Relaxed structures from a DFT study of Fe on Al's site at the antiphase boundary on (112) in NiAl (Pm-3m)

They can include metastable forms and reference structures, such as a clean host or a free molecule. Learned potentials proposed many of the starting structures, and made any amorphous part.

A guest at one site (Al83FeNi84, net moment 4 μB), relaxed in r2SCAN:
168
Lattice="8.1003 0 0 0 9.9208 0 -2.0251 -2.4997 24.6949" pbc="T T T"
Fe 2.025 0.835 0.511
Al 6.075 0.836 0.509
Ni 2.025 3.315 0.51
Ni 6.075 3.317 0.511
Al 2.025 5.796 0.509
Al 6.075 5.797 0.509
Ni 2.025 8.28 0.515
Ni 6.075 8.278 0.514
Ni 0.008 1.657 1.676
Ni 4.044 1.659 1.675
Al -0.001 4.141 1.678
Al 4.052 4.142 1.678
Ni 0.001 6.621 1.679
Ni 4.05 6.621 1.679
Al 0.008 9.108 1.674
Al 4.043 9.108 1.673
Ni 2.026 0.004 2.844
Ni 6.075 0.004 2.849
Al 2.026 2.478 2.837
Al 6.076 2.482 2.844
Ni 2.025 4.964 2.849
Al 2.025 7.444 2.849
Al 6.076 7.447 2.845
Ni 6.076 4.966 2.852
Al -0.001 0.832 4.019
Al 4.052 0.832 4.019
Ni 0.001 3.308 4.011
Ni 4.051 3.308 4.01
Al 0 5.792 4.018
Al 4.051 5.793 4.018
Ni 0 8.268 4.012
Ni 4.051 8.269 4.011
Ni 2.026 1.666 5.187
Ni 6.076 1.664 5.191
Al 2.026 4.144 5.181
Al 6.076 4.143 5.183
Ni 2.026 6.626 5.19
Ni 6.076 6.624 5.189
Al 2.026 9.107 5.18
Al 6.076 9.104 5.183
Ni 0 0.015 6.359
Ni 4.051 0.015 6.359
Al 0.001 2.49 6.362
Al 4.05 2.49 6.362
Ni 0 4.976 6.359
Ni 4.051 4.976 6.358
Al 0 7.45 6.362
Al 4.051 7.45 6.361
Al 2.025 0.845 7.524
Al 6.076 0.843 7.525
Ni 2.026 3.328 7.508
Ni 6.076 3.325 7.51
Al 2.026 5.804 7.524
Al 6.075 5.803 7.524
Ni 2.026 8.288 7.506
Ni 6.076 8.286 7.51
Al 0.001 -0.845 8.702
Al 4.05 -0.845 8.702
Ni 0 1.646 8.731
Ni 4.051 1.647 8.73
Al 0.001 4.114 8.702
Al 4.05 4.115 8.701
Ni 0 6.607 8.73
Ni 4.051 6.607 8.73
Ni 2.025 0.043 9.811
Ni 6.075 0.042 9.814
Al 2.026 2.556 9.839
Al 6.076 2.555 9.84
Ni 2.025 5.004 9.812
Ni 6.076 5.002 9.813
Al 2.025 7.516 9.839
Al 6.076 7.515 9.84
Al 0 0.667 10.989
Al 4.05 0.669 10.989
Al 0 5.628 10.989
Al 4.05 5.629 10.989
Ni -0.001 3.136 11.107
Ni 4.051 3.138 11.107
Ni 0 8.096 11.106
Ni 4.051 8.097 11.106
Ni 2.025 -0.655 12.269
Ni 6.075 -0.654 12.27
Ni 2.025 4.306 12.269
Ni 6.075 4.307 12.27
Al 2.024 1.814 12.388
Al 6.076 1.815 12.388
Al 2.025 6.775 12.387
Al 6.076 6.775 12.388
Al 0 -0.073 13.538
Al 4.05 -0.074 13.537
Al 0 4.887 13.538
Al 4.05 4.886 13.537
Ni 0 2.44 13.565
Ni 4.05 2.438 13.562
Ni 0 7.401 13.563
Ni 4.05 7.399 13.563
Ni 2.025 0.835 14.646
Ni 6.075 0.835 14.646
Ni 2.026 5.796 14.646
Ni 6.075 5.795 14.646
Al 2.025 3.327 14.675
Al 6.075 3.327 14.675
Al 2.025 8.288 14.675
Al 6.075 8.288 14.675
Ni 0 -0.845 15.869
Ni 4.05 -0.845 15.868
Al 0 1.638 15.853
Al 4.05 1.638 15.851
Ni 0 4.116 15.868
Ni 4.05 4.115 15.868
Al 0 6.599 15.852
Al 4.05 6.599 15.851
Al 2.024 -0.008 17.014
Al 6.075 -0.008 17.014
Ni 2.025 2.466 17.019
Ni 6.074 2.465 17.02
Al 2.024 4.953 17.014
Al 6.075 4.952 17.014
Ni 2.025 7.427 17.019
Ni 6.074 7.426 17.019
Al 0 -1.666 18.194
Al 4.05 -1.664 18.194
Ni -0.001 0.814 18.191
Ni 4.05 0.817 18.187
Al -0.001 3.296 18.194
Al 4.05 3.297 18.194
Ni -0.001 5.774 18.188
Ni 4.05 5.777 18.187
Ni 2.025 -0.828 19.364
Ni 6.075 -0.828 19.364
Al 2.025 1.647 19.359
Al 6.075 1.647 19.359
Ni 2.025 4.131 19.364
Ni 6.075 4.132 19.365
Al 2.024 6.608 19.359
Al 6.076 6.608 19.359
Al 0 -0.007 20.534
Al 4.05 -0.004 20.53
Ni 0 2.473 20.526
Ni 4.05 2.476 20.527
Al -0.001 4.956 20.532
Al 4.049 4.957 20.53
Ni 0 7.433 20.53
Ni 4.05 7.435 20.526
Al 2.026 -1.659 21.698
Al 6.074 -1.659 21.698
Ni 2.025 0.821 21.7
Ni 6.074 0.821 21.7
Al 2.025 3.301 21.699
Al 6.075 3.3 21.699
Ni 2.024 5.783 21.701
Ni 6.075 5.782 21.701
Ni -0.001 -0.836 22.873
Ni 4.05 -0.833 22.865
Al 0 1.647 22.866
Al 4.05 1.644 22.87
Ni 0 4.127 22.866
Ni 4.05 4.126 22.862
Al 0 6.613 22.879
Al 4.049 6.609 22.872
Al 2.017 -0.016 24.041
Al 6.083 -0.016 24.041
Ni 2.025 2.47 24.035
Ni 6.075 2.47 24.036
Al 6.073 4.95 24.036
Al 2.026 4.951 24.036
Ni 2.017 7.434 24.038
Ni 6.081 7.433 24.038

A guest at one site (Al83FeNi84, net moment 3.6 μB), relaxed in r2SCAN:
168
Lattice="8.1003 0 0 0 9.9208 0 -2.0251 -2.4997 24.6949" pbc="T T T"
Al 2.025 0.842 0.511
Al 6.076 0.841 0.512
Ni 2.025 3.323 0.514
Ni 6.074 3.322 0.515
Al 2.025 5.802 0.509
Al 6.075 5.801 0.511
Ni 2.026 8.283 0.514
Ni 6.075 8.282 0.514
Ni 0 1.669 1.684
Ni 4.05 1.669 1.683
Al 0 4.149 1.681
Al 4.05 4.149 1.681
Ni 0 6.629 1.68
Ni 4.05 6.629 1.682
Al 0 9.11 1.683
Al 4.05 9.11 1.683
Ni 2.026 0.019 2.857
Ni 6.075 0.018 2.857
Al 2.025 2.498 2.852
Al 6.076 2.497 2.853
Ni 2.026 4.979 2.853
Ni 6.075 4.978 2.853
Al 2.025 7.459 2.852
Al 6.076 7.459 2.853
Al 0 0.846 4.028
Al 4.05 0.847 4.028
Ni 0 3.324 4.019
Ni 4.05 3.324 4.019
Al 0 5.809 4.022
Al 4.05 5.808 4.025
Ni 0 8.285 4.021
Ni 4.05 8.284 4.023
Ni 2.025 1.682 5.197
Ni 6.076 1.681 5.197
Al 2.026 4.163 5.189
Al 6.075 4.162 5.19
Ni 2.026 6.642 5.194
Ni 6.075 6.643 5.195
Al 2.024 9.123 5.195
Al 6.076 9.123 5.195
Ni 0 0.037 6.38
Ni 4.05 0.034 6.375
Al 0 2.511 6.369
Al 4.051 2.508 6.371
Ni 0 5 6.36
Ni 4.05 4.997 6.369
Al 0 7.475 6.372
Al 4.05 7.472 6.377
Al 2.028 0.866 7.539
Al 6.073 0.865 7.539
Ni 2.025 3.349 7.516
Ni 6.076 3.349 7.517
Al 2.026 5.829 7.532
Al 6.074 5.829 7.532
Ni 2.019 8.314 7.526
Ni 6.081 8.314 7.527
Al 4.05 -0.823 8.725
Ni 0 1.677 8.728
Ni 4.05 1.661 8.745
Al 0 4.147 8.699
Al 4.05 4.128 8.707
Ni 0 6.643 8.728
Ni 4.05 6.626 8.745
Al 0 -0.799 8.751
Ni 2.016 5.033 9.821
Ni 6.084 5.033 9.821
Ni 1.996 0.095 9.853
Ni 6.103 0.093 9.853
Al 2.018 2.579 9.851
Al 6.083 2.578 9.852
Al 2.019 7.55 9.855
Al 6.081 7.548 9.855
Al 4.05 0.652 11.005
Al 4.05 5.604 10.985
Al 0 5.676 10.987
Fe -0.001 0.766 11.059
Ni 4.05 3.125 11.097
Ni 0.002 3.203 11.091
Ni 4.051 8.054 11.103
Ni 0 8.155 11.125
Ni 2.083 -0.728 12.277
Ni 6.018 -0.729 12.277
Ni 2.036 4.267 12.269
Ni 6.066 4.266 12.268
Al 6.115 1.749 12.358
Al 1.985 1.75 12.358
Al 2.04 6.732 12.387
Al 6.061 6.732 12.387
Al 0 -0.1 13.445
Ni 4.05 2.395 13.515
Al 0 4.862 13.521
Al 4.05 4.862 13.532
Ni 0 7.361 13.539
Al 4.05 -0.084 13.557
Ni 0 2.429 13.558
Ni 4.05 7.398 13.556
Ni 2.016 0.81 14.642
Ni 6.084 0.809 14.642
Ni 2.028 5.769 14.643
Ni 6.072 5.768 14.643
Al 2.034 3.297 14.656
Al 6.067 3.296 14.656
Al 2.021 8.263 14.667
Al 6.08 8.263 14.668
Ni 0 -0.852 15.823
Al 0 1.617 15.84
Al 4.05 1.619 15.835
Ni 0 4.086 15.847
Al 0 6.579 15.838
Al 4.05 6.577 15.846
Ni 4.05 -0.871 15.874
Ni 4.05 4.092 15.859
Al 2.021 -0.027 17.006
Al 6.079 -0.028 17.006
Ni 2.026 2.448 17.008
Ni 6.074 2.447 17.007
Al 2.024 4.932 17.005
Al 6.076 4.932 17.005
Ni 2.023 7.407 17.009
Ni 6.077 7.407 17.009
Al 0 -1.674 18.175
Al 4.05 -1.682 18.191
Ni 0 0.805 18.181
Ni 4.05 0.799 18.173
Al 0 3.283 18.183
Al 4.05 3.28 18.186
Ni 0 5.764 18.177
Ni 4.05 5.758 18.183
Ni 2.022 -0.841 19.358
Ni 6.078 -0.841 19.357
Al 2.026 1.636 19.351
Al 6.074 1.636 19.351
Ni 2.024 4.12 19.357
Ni 6.076 4.12 19.357
Al 2.024 6.597 19.351
Al 6.076 6.597 19.352
Al 0 -0.012 20.524
Al 4.05 -0.015 20.522
Ni 0 2.467 20.522
Ni 4.05 2.463 20.522
Al 0 4.948 20.523
Al 4.05 4.945 20.525
Ni 0 7.43 20.521
Ni 4.05 7.423 20.525
Al 2.025 -1.666 21.695
Al 6.075 -1.666 21.695
Ni 2.025 0.814 21.695
Ni 6.074 0.814 21.695
Al 2.025 3.294 21.695
Al 6.075 3.294 21.695
Ni 2.025 5.775 21.695
Ni 6.076 5.775 21.695
Ni 0 -0.838 22.862
Ni 4.05 -0.839 22.863
Al 0 1.643 22.866
Al 4.05 1.641 22.866
Ni 0 4.124 22.861
Ni 4.05 4.121 22.864
Al 0 6.604 22.866
Al 4.05 6.602 22.867
Al 2.025 -0.008 24.036
Al 6.075 -0.008 24.037
Ni 2.025 2.472 24.034
Ni 6.075 2.472 24.035
Al 2.025 4.952 24.036
Al 6.076 4.953 24.036
Ni 2.025 7.432 24.036
Ni 6.076 7.433 24.036

A guest at one site (Al83FeNi84, net moment 3.9 μB), relaxed in r2SCAN:
168
Lattice="8.1003 0 0 0 9.9208 0 -2.0251 -2.4997 24.6949" pbc="T T T"
Al 2.025 0.833 0.51
Al 6.075 0.835 0.508
Ni 2.025 3.314 0.515
Ni 6.075 3.315 0.512
Al 2.025 5.793 0.512
Al 6.075 5.794 0.51
Ni 2.025 8.274 0.514
Ni 6.075 8.275 0.512
Ni 0 1.656 1.678
Ni 4.051 1.657 1.679
Al 0 4.137 1.681
Al 4.05 4.138 1.68
Ni -0.001 6.616 1.681
Ni 4.051 6.617 1.681
Al 0 9.098 1.679
Al 4.05 9.098 1.679
Ni 6.076 0.003 2.848
Al 6.076 2.484 2.848
Al 6.075 7.443 2.849
Ni 2.025 -0.002 2.85
Al 2.025 2.48 2.851
Ni 2.025 4.959 2.857
Ni 6.075 4.964 2.852
Al 2.025 7.439 2.851
Al 0.001 0.827 4.018
Al 4.049 0.827 4.018
Ni 0.001 3.304 4.016
Ni 4.049 3.304 4.016
Al 0.001 5.786 4.024
Al 4.05 5.786 4.024
Ni 0 8.264 4.015
Ni 4.051 8.264 4.015
Ni 2.025 1.654 5.194
Ni 6.076 1.659 5.185
Al 2.025 4.132 5.2
Al 6.076 4.14 5.186
Ni 2.025 6.613 5.194
Ni 6.076 6.622 5.19
Al 2.025 9.097 5.186
Al 6.075 9.101 5.183
Ni 0 0.006 6.358
Ni 4.05 0.007 6.358
Al 0 2.482 6.362
Al 4.05 2.482 6.361
Ni 0 4.965 6.368
Ni 4.051 4.965 6.368
Al 0.001 7.439 6.363
Al 4.05 7.44 6.363
Al 2.025 0.84 7.535
Al 6.075 0.836 7.524
Ni 2.025 3.302 7.545
Ni 6.075 3.32 7.511
Al 2.025 5.79 7.53
Al 6.075 5.793 7.53
Ni 2.025 8.278 7.511
Ni 6.075 8.278 7.504
Al -0.002 -0.856 8.7
Al 4.053 -0.855 8.699
Ni -0.001 1.638 8.719
Ni 4.051 1.639 8.719
Al 0.009 4.095 8.716
Al 4.041 4.095 8.716
Ni -0.002 6.595 8.729
Ni 4.052 6.595 8.728
Ni 2.025 0.023 9.809
Ni 6.076 0.035 9.812
Al 6.075 2.546 9.841
Ni 2.025 4.968 9.822
Ni 6.075 4.997 9.82
Al 2.025 7.495 9.834
Al 6.075 7.509 9.839
Fe 2.026 2.501 9.896
Al 0.007 0.68 10.977
Al 4.043 0.68 10.977
Al 0.005 5.634 10.991
Al 4.045 5.635 10.991
Ni 0.007 3.154 11.099
Ni 4.045 3.155 11.1
Ni 0.005 8.101 11.103
Ni 4.046 8.101 11.103
Ni 6.075 -0.654 12.264
Ni 2.025 -0.634 12.266
Al 2.025 1.852 12.346
Ni 2.025 4.34 12.284
Ni 6.076 4.299 12.273
Al 6.075 1.813 12.388
Al 2.026 6.8 12.391
Al 6.075 6.774 12.39
Al -0.002 -0.064 13.529
Al 4.052 -0.063 13.529
Al -0.004 4.898 13.541
Al 4.054 4.898 13.54
Ni 0.001 2.45 13.555
Ni 4.049 2.45 13.556
Ni -0.004 7.408 13.564
Ni 4.054 7.41 13.564
Ni 6.075 0.84 14.648
Ni 2.025 0.856 14.618
Ni 2.025 5.809 14.643
Al 2.025 3.339 14.671
Al 6.075 3.332 14.675
Ni 6.075 5.802 14.652
Al 2.025 8.304 14.671
Al 6.075 8.295 14.674
Al 0.002 1.647 15.846
Al 4.048 1.648 15.846
Ni 0 -0.834 15.864
Ni 4.05 -0.834 15.863
Ni -0.001 4.125 15.869
Ni 4.05 4.126 15.869
Al 0 6.608 15.852
Al 4.05 6.609 15.852
Al 2.025 0.003 17.005
Al 6.075 -0.002 17.013
Ni 2.025 2.476 17.014
Ni 6.075 2.471 17.015
Al 2.025 4.961 17.013
Al 6.075 4.958 17.016
Ni 2.025 7.436 17.012
Ni 6.075 7.432 17.018
Al 0 -1.657 18.19
Al 4.049 -1.657 18.19
Ni 0.001 0.822 18.184
Ni 4.049 0.822 18.184
Al 0 3.301 18.192
Al 4.05 3.301 18.192
Ni 0 5.783 18.188
Ni 4.049 5.782 18.188
Ni 2.025 -0.822 19.36
Ni 6.075 -0.825 19.362
Al 2.025 1.653 19.355
Al 6.075 1.651 19.356
Ni 2.025 4.138 19.363
Ni 6.075 4.135 19.364
Al 2.025 6.614 19.356
Al 6.075 6.612 19.358
Al 0 -0.002 20.527
Al 4.05 -0.002 20.527
Ni 0 2.476 20.526
Ni 4.05 2.477 20.526
Al 0 4.957 20.53
Al 4.05 4.958 20.529
Ni 0 7.437 20.526
Ni 4.05 7.438 20.525
Al 2.025 -1.658 21.696
Al 6.075 -1.659 21.697
Ni 2.025 0.823 21.697
Ni 6.075 0.822 21.698
Al 2.025 3.302 21.698
Al 6.075 3.301 21.699
Ni 2.025 5.783 21.697
Ni 6.075 5.782 21.699
Ni 0.001 -0.836 22.863
Ni 4.05 -0.836 22.863
Al 0 1.644 22.868
Al 4.05 1.645 22.867
Ni 0 4.124 22.866
Ni 4.05 4.124 22.864
Al 0 6.605 22.868
Al 4.05 6.605 22.867
Al 2.025 -0.01 24.036
Al 6.076 -0.011 24.036
Ni 2.025 2.47 24.037
Ni 6.075 2.47 24.038
Al 2.025 4.949 24.037
Al 6.075 4.949 24.037
Ni 2.026 7.43 24.035
Ni 6.075 7.43 24.036

A guest at one site (Al83FeNi84, net moment 3.9 μB), relaxed in r2SCAN:
168
Lattice="8.1003 0 0 0 9.9208 0 -2.0251 -2.4997 24.6949" pbc="T T T"
Al 2.025 0.839 0.511
Al 6.076 0.839 0.51
Ni 2.025 3.32 0.514
Ni 6.074 3.319 0.514
Al 2.025 5.8 0.51
Al 6.075 5.8 0.51
Ni 2.025 8.28 0.515
Ni 6.075 8.28 0.514
Ni 0 1.661 1.684
Ni 4.05 1.666 1.678
Al 0 4.144 1.681
Al 4.05 4.147 1.68
Ni 0 6.621 1.68
Ni 4.051 6.627 1.679
Al 0 9.103 1.684
Al 4.05 9.107 1.681
Ni 2.024 0.013 2.852
Ni 6.076 0.013 2.852
Al 2.025 2.491 2.851
Al 6.076 2.491 2.851
Ni 2.025 4.972 2.851
Ni 6.075 4.972 2.851
Al 2.024 7.452 2.851
Al 6.077 7.452 2.851
Al 0 0.836 4.032
Al 4.05 0.843 4.02
Ni 0 3.313 4.015
Ni 4.05 3.321 4.012
Al 0 5.8 4.025
Al 4.05 5.804 4.02
Ni 0 8.274 4.023
Ni 4.05 8.279 4.014
Ni 2.026 1.674 5.192
Ni 6.075 1.674 5.192
Al 2.025 4.154 5.185
Al 6.076 4.154 5.185
Ni 2.025 6.635 5.194
Ni 6.076 6.635 5.195
Al 2.025 9.115 5.186
Al 6.075 9.115 5.187
Ni 0 0.016 6.391
Ni 4.05 0.029 6.359
Al 0 2.497 6.364
Al 4.05 2.498 6.365
Ni 0 4.985 6.366
Ni 4.05 4.988 6.356
Al 0 7.462 6.384
Al 4.05 7.463 6.368
Al 2.02 0.849 7.529
Al 6.081 0.848 7.529
Ni 2.027 3.336 7.509
Ni 6.074 3.335 7.509
Al 2.028 5.813 7.527
Al 6.073 5.812 7.527
Ni 2.021 8.299 7.514
Ni 6.079 8.297 7.514
Fe 0 -0.846 8.725
Al 4.05 -0.834 8.701
Ni 0.001 1.651 8.732
Ni 4.05 1.658 8.731
Al 0 4.117 8.704
Al 4.051 4.127 8.7
Ni 0 6.603 8.743
Ni 4.05 6.62 8.733
Ni 2.025 0.062 9.808
Ni 6.076 0.06 9.807
Al 2.031 2.57 9.841
Al 6.07 2.569 9.841
Ni 2.029 5.017 9.814
Ni 6.072 5.016 9.814
Al 2.016 7.539 9.836
Al 6.085 7.538 9.837
Al 0 0.634 10.972
Al 4.051 0.674 10.987
Al 0 5.604 10.995
Al 4.05 5.637 10.986
Ni 0 3.109 11.107
Ni 4.05 3.149 11.112
Ni 0 8.07 11.106
Ni 4.051 8.1 11.105
Ni 2.019 -0.668 12.262
Ni 6.082 -0.668 12.261
Ni 2.012 4.295 12.266
Ni 6.088 4.295 12.266
Al 2.017 1.802 12.381
Al 6.084 1.802 12.382
Al 2.022 6.763 12.381
Al 6.079 6.762 12.382
Al 0 -0.077 13.535
Al 4.05 -0.09 13.528
Al 0 4.884 13.545
Al 4.05 4.869 13.526
Ni 0 2.438 13.566
Ni 4.05 2.417 13.552
Ni 0 7.398 13.559
Ni 4.05 7.382 13.554
Ni 2.026 0.825 14.642
Ni 6.074 0.825 14.641
Ni 2.028 5.786 14.643
Ni 6.072 5.786 14.644
Al 2.028 3.317 14.67
Al 6.072 3.317 14.671
Al 2.026 8.278 14.671
Al 6.074 8.277 14.671
Al 4.05 1.63 15.847
Al 0 6.592 15.849
Al 4.05 6.591 15.848
Ni 0 -0.852 15.864
Ni 4.05 -0.853 15.861
Al 0 1.63 15.85
Ni 0 4.106 15.867
Ni 4.05 4.108 15.862
Al 2.025 -0.015 17.011
Al 6.075 -0.015 17.011
Ni 2.025 2.46 17.015
Ni 6.074 2.46 17.016
Al 2.026 4.946 17.011
Al 6.074 4.946 17.012
Ni 2.025 7.42 17.016
Ni 6.075 7.419 17.016
Al 0 -1.67 18.19
Al 4.05 -1.669 18.19
Ni 0 0.81 18.185
Ni 4.05 0.812 18.184
Al 0 3.29 18.192
Al 4.05 3.292 18.19
Ni 0 5.771 18.185
Ni 4.05 5.772 18.187
Ni 2.025 -0.833 19.362
Ni 6.075 -0.833 19.363
Al 2.025 1.643 19.356
Al 6.075 1.643 19.357
Ni 2.025 4.128 19.362
Ni 6.075 4.128 19.363
Al 2.025 6.604 19.356
Al 6.075 6.604 19.357
Al -0.001 -0.009 20.528
Al 4.05 -0.008 20.528
Ni 0 2.471 20.526
Ni 4.05 2.471 20.525
Al 0 4.952 20.528
Al 4.05 4.952 20.528
Ni 0 7.431 20.526
Ni 4.05 7.432 20.526
Al 2.025 -1.662 21.698
Al 6.075 -1.662 21.699
Ni 2.024 0.818 21.697
Ni 6.075 0.819 21.699
Al 2.025 3.298 21.697
Al 6.075 3.298 21.698
Ni 2.025 5.779 21.698
Ni 6.075 5.779 21.698
Ni 0 -0.837 22.865
Ni 4.05 -0.836 22.865
Al 0 1.644 22.868
Al 4.05 1.644 22.868
Ni 0.001 4.124 22.865
Ni 4.05 4.124 22.864
Al -0.001 6.605 22.868
Al 4.051 6.605 22.868
Al 2.025 -0.008 24.036
Al 6.075 -0.009 24.038
Ni 2.025 2.472 24.036
Ni 6.075 2.471 24.037
Al 2.025 4.953 24.036
Al 6.075 4.952 24.037
Ni 2.025 7.433 24.036
Ni 6.075 7.431 24.039

A guest at one site (Al83FeNi84, net moment 4 μB), relaxed in r2SCAN:
168
Lattice="8.1003 0 0 0 9.9208 0 -2.0251 -2.4997 24.6949" pbc="T T T"
Al 2.033 0.843 0.504
Al 6.068 0.843 0.504
Ni 2.033 3.314 0.51
Ni 6.068 3.315 0.51
Al 2.024 5.797 0.509
Al 6.077 5.798 0.508
Ni 2.025 8.278 0.514
Ni 6.075 8.279 0.513
Ni 0 1.658 1.678
Ni 4.051 1.659 1.671
Al 0.001 4.137 1.674
Al 4.051 4.133 1.668
Ni 0.001 6.619 1.68
Ni 4.051 6.618 1.677
Al 0 9.103 1.676
Al 4.05 9.099 1.68
Ni 2.025 0.006 2.849
Ni 6.076 0.006 2.849
Al 2.025 2.485 2.848
Al 6.077 2.486 2.848
Ni 2.026 4.966 2.848
Ni 6.076 4.966 2.847
Al 2.026 7.446 2.847
Al 6.076 7.447 2.847
Al 0 0.831 4.018
Al 4.05 0.835 4.015
Ni 0.001 3.309 4.014
Ni 4.051 3.31 4.01
Al 0.001 5.791 4.018
Al 4.051 5.793 4.016
Ni 0 8.268 4.013
Ni 4.051 8.27 4.014
Ni 2.026 1.665 5.19
Ni 6.076 1.666 5.19
Al 2.027 4.146 5.183
Al 6.075 4.146 5.183
Ni 2.025 6.627 5.189
Ni 6.076 6.626 5.188
Al 2.026 9.107 5.183
Al 6.076 9.107 5.183
Ni 0 0.015 6.359
Ni 4.051 0.017 6.356
Al 0 2.489 6.363
Al 4.051 2.491 6.362
Ni 0 4.975 6.359
Ni 4.051 4.978 6.358
Al 0 7.449 6.362
Al 4.051 7.451 6.362
Al 2.026 0.843 7.525
Al 6.075 0.844 7.525
Ni 2.025 3.326 7.509
Ni 6.076 3.327 7.509
Al 2.025 5.804 7.525
Al 6.075 5.804 7.525
Ni 2.025 8.287 7.508
Ni 6.076 8.287 7.508
Al 0 -0.845 8.702
Al 4.051 -0.845 8.701
Ni 0 1.647 8.731
Ni 4.051 1.647 8.73
Al 0 4.115 8.702
Al 4.051 4.115 8.701
Ni 0 6.608 8.731
Ni 4.051 6.607 8.73
Ni 2.025 0.042 9.813
Ni 6.076 0.044 9.813
Al 2.025 2.555 9.839
Al 6.075 2.557 9.84
Ni 2.024 5.002 9.813
Ni 6.076 5.005 9.815
Al 2.025 7.516 9.839
Al 6.076 7.518 9.84
Al 0.001 0.669 10.989
Al 4.05 0.667 10.988
Al 0.001 5.63 10.99
Al 4.049 5.627 10.989
Ni 0.001 3.138 11.108
Ni 4.049 3.135 11.107
Ni 0.001 8.099 11.107
Ni 4.049 8.096 11.106
Ni 2.026 -0.654 12.269
Ni 6.074 -0.657 12.269
Ni 2.026 4.306 12.271
Ni 6.074 4.303 12.27
Al 2.026 1.815 12.389
Al 6.075 1.812 12.388
Al 2.026 6.775 12.388
Al 6.074 6.772 12.387
Al 0 -0.076 13.536
Al 4.05 -0.074 13.537
Al -0.001 4.884 13.537
Al 4.05 4.886 13.538
Ni -0.001 2.437 13.563
Ni 4.051 2.439 13.564
Ni -0.001 7.397 13.562
Ni 4.051 7.4 13.564
Ni 2.025 0.834 14.647
Ni 6.075 0.834 14.646
Ni 2.025 5.795 14.647
Ni 6.075 5.794 14.646
Al 2.025 3.326 14.676
Al 6.075 3.326 14.675
Al 2.024 8.287 14.675
Al 6.075 8.287 14.675
Ni -0.001 -0.846 15.868
Ni 4.05 -0.845 15.868
Al 0 1.637 15.852
Al 4.05 1.638 15.852
Ni -0.001 4.115 15.869
Ni 4.05 4.115 15.869
Al 0 6.598 15.852
Al 4.05 6.598 15.852
Al 2.025 -0.01 17.015
Al 6.075 -0.008 17.014
Ni 2.024 2.464 17.021
Ni 6.075 2.466 17.018
Al 2.025 4.951 17.015
Al 6.075 4.953 17.015
Ni 2.024 7.424 17.018
Ni 6.075 7.427 17.017
Al 0 -1.665 18.194
Al 4.049 -1.665 18.194
Ni -0.001 0.816 18.187
Ni 4.05 0.816 18.187
Al 0 3.295 18.194
Al 4.05 3.295 18.194
Ni -0.001 5.776 18.188
Ni 4.05 5.775 18.188
Ni 2.025 -0.829 19.367
Ni 6.075 -0.828 19.363
Al 2.025 1.646 19.362
Al 6.075 1.65 19.359
Ni 2.025 4.132 19.362
Ni 6.075 4.134 19.364
Al 2.025 6.609 19.361
Al 6.075 6.611 19.359
Al -0.002 -0.005 20.529
Al 4.051 -0.004 20.529
Ni -0.001 2.475 20.528
Ni 4.05 2.475 20.528
Al 0 4.955 20.53
Al 4.049 4.956 20.529
Ni 0 7.436 20.53
Ni 4.05 7.436 20.529
Al 2.025 -1.652 21.709
Al 6.074 -1.656 21.702
Ni 2.024 0.822 21.705
Ni 6.075 0.824 21.699
Al 2.025 3.303 21.697
Al 6.075 3.299 21.701
Ni 2.025 5.784 21.7
Ni 6.075 5.782 21.697
Ni 0.007 -0.834 22.867
Ni 4.042 -0.833 22.867
Al 0.007 1.638 22.873
Al 4.043 1.638 22.873
Ni 0 4.123 22.864
Ni 4.05 4.124 22.863
Al -0.002 6.604 22.868
Al 4.052 6.605 22.868
Fe 2.025 -0.009 24.036
Al 6.075 -0.009 24.036
Ni 2.025 2.469 24.033
Ni 6.075 2.471 24.035
Al 2.025 4.951 24.036
Al 6.075 4.951 24.036
Ni 2.025 7.434 24.038
Ni 6.075 7.432 24.037
